Relaxed surfaces of Y2Zr2N3 (R-3m)

Miller indices refer to the conventional cell with roughly a = 3.4 Å, c = 31.8 Å. A slab's termination, or an adsorbate's site, needn't be the most stable one. Unless it was free, the lattice is the bulk crystal's, which may come from another functional.

A (0 1 -1 23) slab (24 N, 16 Y and 16 Zr atoms, net moment 10.3 μB), relaxed in r2SCAN:
56
Lattice="3.363 0 0 1.6815 24.8837 0 0 0 29.0815" pbc="T T F"
Zr 3.363 12.692 7.853
N 1.682 13.953 8.32
Zr 1.682 10.052 8.968
Y 3.363 15.716 9.277
N 3.363 11.513 9.605
N 1.682 17.13 10.028
Zr 3.363 7.508 10.236
Y 1.682 13.041 10.603
N 1.682 8.888 10.886
Y 3.363 18.613 10.923
N 3.363 14.549 11.277
Zr 1.682 4.9 11.505
Y 3.363 10.409 11.796
N 1.682 20.195 11.835
N 3.363 6.276 12.137
Y 1.682 16.028 12.198
N 1.682 11.934 12.645
Zr 3.363 21.303 12.655
Zr 3.363 2.271 12.771
N 3.363 17.496 12.985
Y 1.682 7.817 13.066
N 1.682 3.66 13.398
Y 3.363 13.436 13.516
Zr 1.682 18.845 13.751
N 3.363 9.316 13.909
Zr 3.363 24.459 14.084
Y 3.363 5.205 14.333
N 1.682 14.955 14.44
N 3.363 1.06 14.641
Y 1.682 10.81 14.749
Zr 3.363 16.439 14.998
N 1.682 6.699 15.173
Zr 1.682 22.053 15.33
Y 1.682 2.578 15.565
N 3.363 12.354 15.683
Y 3.363 8.198 16.016
N 3.363 23.402 16.097
Zr 1.682 13.743 16.31
N 3.363 4.08 16.437
Zr 3.363 19.595 16.427
N 1.682 9.738 16.944
Y 1.682 24.87 16.883
N 1.682 20.703 17.247
Y 1.682 5.605 17.286
Zr 3.363 11.115 17.577
N 1.682 1.465 17.805
N 3.363 7.127 18.196
Y 3.363 22.285 18.159
Y 3.363 2.973 18.479
Zr 1.682 8.507 18.846
N 1.682 23.768 19.053
N 1.682 4.501 19.477
Y 1.682 0.298 19.804
Zr 3.363 5.962 20.113
N 3.363 2.062 20.761
Zr 1.682 3.322 21.228
